Relaxed structures: P-3m1 CaMg2As2(0001) on P63/mmc Na3P(10-10)

8 cells of CaMg2As2(0001) on 3 of Na3P(10-10), with [11-20] along [0001]; the film is strained by +0.7% and −2.1% in the plane and +0.4% along its normal. The learned potential PET-MAD placed the film on the substrate, for up to three pairs of terminations. DFT then relaxed up to 6 Å on each side of the interface, with the rest of the substrate held and the rest of the film rigid, and the same atoms of each slab alone.

The interface (48 As, 24 Ca, 48 Mg, 108 Na and 36 P atoms), relaxed in r2SCAN+rVV10:
264
Lattice="0 8.7345 0 -14.6972 0 0 0 0 60.48" pbc="T T F"
Na -14.695 6.554 7.307
Na -9.796 6.554 7.307
Na -4.897 6.554 7.307
Na -12.247 0.643 8.682
Na -7.348 0.643 8.682
Na -2.449 0.643 8.682
Na -12.249 3.714 8.682
Na -7.35 3.714 8.682
Na -2.451 3.714 8.682
P -12.246 6.546 8.759
P -7.348 6.546 8.759
P -2.448 6.546 8.759
P -9.799 2.18 9.953
P -4.899 2.18 9.953
P 0 2.18 9.953
Na -9.804 5.071 10.122
Na -4.905 5.071 10.122
Na -0.006 5.071 10.122
Na -9.798 8.023 10.129
Na -4.899 8.023 10.129
Na 0 8.023 10.129
Na -12.247 2.174 11.456
Na -7.348 2.174 11.456
Na -2.449 2.174 11.456
Na -12.25 6.537 11.555
Na -7.351 6.537 11.555
Na -2.451 6.537 11.555
Na -9.798 0.713 12.923
Na -4.899 0.713 12.923
Na 0 0.713 12.923
Na -9.798 3.655 12.923
Na -4.899 3.655 12.923
Na 0 3.655 12.923
P -9.798 6.551 12.923
P -4.899 6.551 12.923
P 0 6.551 12.923
P -12.248 2.184 14.337
P -7.349 2.184 14.337
P -2.449 2.184 14.337
Na -12.248 5.08 14.337
Na -7.349 5.08 14.337
Na -2.449 5.08 14.337
Na -12.248 8.022 14.337
Na -7.349 8.022 14.337
Na -2.449 8.022 14.337
Na -9.798 2.184 15.751
Na -4.899 2.184 15.751
Na 0 2.184 15.751
Na -9.798 6.551 15.751
Na -4.899 6.551 15.751
Na 0 6.551 15.751
Na -12.248 0.713 17.165
Na -7.349 0.713 17.165
Na -2.449 0.713 17.165
Na -12.248 3.655 17.165
Na -7.349 3.655 17.165
Na -2.449 3.655 17.165
P -12.248 6.551 17.165
P -7.349 6.551 17.165
P -2.449 6.551 17.165
P -9.798 2.184 18.58
P -4.899 2.184 18.58
P 0 2.184 18.58
Na -9.798 5.08 18.58
Na -4.899 5.08 18.58
Na 0 5.08 18.58
Na -9.798 8.022 18.58
Na -4.899 8.022 18.58
Na 0 8.022 18.58
Na -12.248 2.184 19.994
Na -7.349 2.184 19.994
Na -2.449 2.184 19.994
Na -12.248 6.551 19.994
Na -7.349 6.551 19.994
Na -2.449 6.551 19.994
Na -9.798 0.713 21.408
Na -4.899 0.713 21.408
Na 0 0.713 21.408
Na -9.798 3.655 21.408
Na -4.899 3.655 21.408
Na 0 3.655 21.408
P -9.798 6.551 21.408
P -4.899 6.551 21.408
P 0 6.551 21.408
P -12.248 2.184 22.822
P -7.349 2.184 22.822
P -2.449 2.184 22.822
Na -12.248 5.08 22.822
Na -7.349 5.08 22.822
Na -2.449 5.08 22.822
Na -12.248 8.022 22.822
Na -7.349 8.022 22.822
Na -2.449 8.022 22.822
Na -9.798 2.184 24.236
Na -4.899 2.184 24.236
Na 0 2.184 24.236
Na -9.798 6.551 24.236
Na -4.899 6.551 24.236
Na 0 6.551 24.236
Na -12.248 0.713 25.651
Na -7.349 0.713 25.651
Na -2.449 0.713 25.651
Na -12.248 3.655 25.651
Na -7.349 3.655 25.651
Na -2.449 3.655 25.651
P -12.248 6.551 25.651
P -7.349 6.551 25.651
P -2.449 6.551 25.651
Na -4.902 8.017 26.802
P -4.868 2.103 26.951
P -9.768 2.254 27.02
Na -0.042 5.103 27.048
Na -9.726 5.157 26.963
Na -14.662 7.979 27.005
P -0.021 2.187 27.051
Na -4.985 4.946 27.177
Na -9.823 8.09 27.199
Na -12.216 1.975 28.429
Na -7.235 2.369 28.397
Na -2.536 2.654 28.405
Na -12.243 6.405 28.536
Na -2.56 6.583 28.669
Na -7.278 6.728 28.828
Na -0.448 0.62 29.574
Na -4.568 0.884 29.631
Na -14.558 3.605 29.715
Na -9.86 3.849 29.667
Na -9.626 0.933 29.933
P -0.024 6.531 29.884
P -9.894 6.721 30.037
P -4.771 6.664 30.622
Na -4.94 3.818 30.883
P -7.498 2.627 31.042
P -2.451 2.217 31.124
Na -12.537 8.123 31.114
P -12.068 2.227 31.161
Na -2.037 5.091 31.505
Na -12.758 5.007 31.638
Na -7.502 5.619 31.647
Na -2.457 8.113 31.666
Na -6.272 0.094 31.769
Na -14.612 1.881 32.381
Na -9.795 3.828 32.54
Na -9.764 8.21 32.486
Mg -7.085 2.777 33.435
Mg -4.478 6.301 33.375
Mg -3.572 2.066 33.477
Mg -11.63 1.842 33.643
Mg -0.37 8.216 34.312
Mg -0.421 4.099 34.363
Mg -11.302 6.198 34.38
As -1.869 6.189 34.48
As -5.165 8.614 34.52
As -5.125 3.988 34.561
As -8.789 6.05 34.558
Mg -7.666 8.339 34.64
As -9.087 1.722 34.747
As -12.577 8.352 34.66
As -12.597 4.058 34.758
As -1.432 1.775 34.949
Ca -6.389 5.976 36.414
Ca -6.363 1.908 36.521
Ca -10.036 3.922 36.462
Ca -2.885 3.99 36.493
Ca -2.91 8.364 36.453
Ca -13.736 1.812 36.578
Ca -13.796 6.179 36.638
Ca -10.202 8.423 36.592
As -7.669 8.347 38.237
As -11.353 1.816 38.337
As -4.007 1.806 38.325
As -7.677 3.986 38.31
As -0.342 3.998 38.293
As -11.345 6.167 38.293
As -4.014 6.172 38.298
As -0.342 8.348 38.294
Mg -8.883 1.805 39.125
Mg -1.534 1.805 39.125
Mg -12.557 3.988 39.125
Mg -5.209 3.988 39.125
Mg -8.883 6.172 39.125
Mg -1.534 6.172 39.125
Mg -12.557 8.355 39.125
Mg -5.209 8.355 39.125
Mg -11.36 1.804 41.026
Mg -4.011 1.804 41.026
Mg -7.686 3.987 41.026
Mg -0.337 3.987 41.026
Mg -11.36 6.171 41.026
Mg -4.011 6.171 41.026
Mg -7.686 8.355 41.026
Mg -0.337 8.355 41.026
As -8.888 1.804 41.851
As -1.539 1.804 41.851
As -12.562 3.988 41.851
As -5.214 3.988 41.851
As -8.888 6.172 41.851
As -1.539 6.172 41.851
As -12.562 8.355 41.851
As -5.214 8.355 41.851
Ca -13.796 1.805 43.641
Ca -6.447 1.805 43.641
Ca -10.121 3.988 43.641
Ca -2.773 3.988 43.641
Ca -13.796 6.172 43.641
Ca -6.447 6.172 43.641
Ca -10.121 8.355 43.641
Ca -2.773 8.355 43.641
As -11.353 1.805 45.43
As -4.005 1.805 45.43
As -7.679 3.989 45.43
As -0.33 3.989 45.43
As -11.353 6.172 45.43
As -4.005 6.172 45.43
As -7.679 8.356 45.43
As -0.33 8.356 45.43
Mg -8.883 1.805 46.255
Mg -1.534 1.805 46.255
Mg -12.557 3.988 46.255
Mg -5.209 3.988 46.255
Mg -8.883 6.172 46.255
Mg -1.534 6.172 46.255
Mg -12.557 8.355 46.255
Mg -5.209 8.355 46.255
Mg -11.36 1.804 48.156
Mg -4.011 1.804 48.156
Mg -7.686 3.987 48.156
Mg -0.337 3.987 48.156
Mg -11.36 6.171 48.156
Mg -4.011 6.171 48.156
Mg -7.686 8.355 48.156
Mg -0.337 8.355 48.156
As -8.889 1.804 48.982
As -1.54 1.804 48.982
As -12.563 3.987 48.982
As -5.215 3.987 48.982
As -8.889 6.171 48.982
As -1.54 6.171 48.982
As -12.563 8.354 48.982
As -5.215 8.354 48.982
Ca -13.792 1.808 50.742
Ca -6.443 1.808 50.742
Ca -10.118 3.991 50.742
Ca -2.769 3.991 50.742
Ca -13.792 6.175 50.742
Ca -6.443 6.175 50.742
Ca -10.118 8.359 50.742
Ca -2.769 8.359 50.742
As -11.363 1.805 52.584
As -4.014 1.805 52.584
As -7.688 3.989 52.584
As -0.34 3.989 52.584
As -11.363 6.172 52.584
As -4.014 6.172 52.584
As -7.688 8.356 52.584
As -0.34 8.356 52.584
Mg -8.892 1.806 53.22
Mg -1.544 1.806 53.22
Mg -12.566 3.989 53.22
Mg -5.218 3.989 53.22
Mg -8.892 6.173 53.22
Mg -1.544 6.173 53.22
Mg -12.566 8.357 53.22
Mg -5.218 8.357 53.22

The strained slab of P-3m1 CaMg2As2(0001) alone (48 As, 24 Ca and 48 Mg atoms), relaxed in r2SCAN+rVV10:
120
Lattice="0 8.7345 0 -14.6972 0 0 0 0 33.6" pbc="T T F"
Mg -11.351 1.803 7.221
Mg -4.004 1.803 7.22
Mg -7.678 3.986 7.22
Mg -0.329 3.986 7.221
Mg -11.353 6.17 7.221
Mg -4.003 6.17 7.223
Mg -7.678 8.353 7.221
Mg -0.328 8.354 7.221
As -8.878 1.802 7.86
As -1.531 1.8 7.86
As -12.554 3.985 7.86
As -5.206 3.984 7.86
As -8.88 6.168 7.859
As -1.529 6.168 7.861
As -12.553 8.353 7.862
As -5.205 8.352 7.861
Ca -13.796 1.799 9.7
Ca -6.448 1.799 9.7
Ca -10.122 3.983 9.7
Ca -2.774 3.981 9.7
Ca -13.799 6.165 9.699
Ca -6.448 6.166 9.7
Ca -10.123 8.35 9.699
Ca -2.774 8.35 9.701
As -11.351 1.799 11.46
As -4.002 1.799 11.46
As -7.677 3.983 11.46
As -0.328 3.982 11.46
As -11.352 6.166 11.46
As -4.003 6.166 11.46
As -7.677 8.35 11.46
As -0.329 8.35 11.46
Mg -8.882 1.8 12.285
Mg -1.533 1.8 12.285
Mg -12.556 3.984 12.285
Mg -5.207 3.984 12.285
Mg -8.882 6.167 12.285
Mg -1.533 6.167 12.285
Mg -12.556 8.351 12.285
Mg -5.207 8.351 12.285
Mg -11.358 1.799 14.186
Mg -4.01 1.799 14.186
Mg -7.684 3.983 14.186
Mg -0.335 3.983 14.186
Mg -11.358 6.167 14.186
Mg -4.01 6.167 14.186
Mg -7.684 8.35 14.186
Mg -0.335 8.35 14.186
As -8.886 1.8 15.012
As -1.538 1.8 15.012
As -12.561 3.984 15.012
As -5.212 3.984 15.012
As -8.886 6.167 15.012
As -1.538 6.167 15.012
As -12.561 8.351 15.012
As -5.212 8.351 15.012
Ca -13.794 1.8 16.802
Ca -6.446 1.8 16.802
Ca -10.12 3.984 16.802
Ca -2.771 3.984 16.802
Ca -13.794 6.167 16.802
Ca -6.446 6.167 16.802
Ca -10.12 8.351 16.802
Ca -2.771 8.351 16.802
As -11.352 1.801 18.59
As -4.003 1.801 18.59
As -7.678 3.984 18.59
As -0.329 3.984 18.59
As -11.352 6.168 18.59
As -4.003 6.168 18.59
As -7.678 8.351 18.59
As -0.329 8.351 18.59
Mg -8.882 1.8 19.415
Mg -1.533 1.8 19.415
Mg -12.556 3.984 19.415
Mg -5.207 3.984 19.415
Mg -8.882 6.167 19.415
Mg -1.533 6.167 19.415
Mg -12.556 8.351 19.415
Mg -5.207 8.351 19.415
Mg -11.358 1.799 21.316
Mg -4.01 1.799 21.316
Mg -7.684 3.983 21.316
Mg -0.335 3.983 21.316
Mg -11.358 6.167 21.316
Mg -4.01 6.167 21.316
Mg -7.684 8.35 21.316
Mg -0.335 8.35 21.316
As -8.887 1.799 22.142
As -1.539 1.799 22.142
As -12.562 3.983 22.142
As -5.213 3.983 22.142
As -8.887 6.167 22.142
As -1.539 6.167 22.142
As -12.562 8.35 22.142
As -5.213 8.35 22.142
Ca -13.79 1.804 23.902
Ca -6.442 1.804 23.902
Ca -10.116 3.987 23.902
Ca -2.768 3.987 23.902
Ca -13.79 6.171 23.902
Ca -6.442 6.171 23.902
Ca -10.116 8.354 23.902
Ca -2.768 8.354 23.902
As -11.361 1.801 25.744
As -4.013 1.801 25.744
As -7.687 3.984 25.744
As -0.338 3.984 25.744
As -11.361 6.168 25.744
As -4.013 6.168 25.744
As -7.687 8.351 25.744
As -0.338 8.351 25.744
Mg -8.891 1.801 26.38
Mg -1.542 1.801 26.38
Mg -12.565 3.985 26.38
Mg -5.216 3.985 26.38
Mg -8.891 6.169 26.38
Mg -1.542 6.169 26.38
Mg -12.565 8.352 26.38
Mg -5.216 8.352 26.38
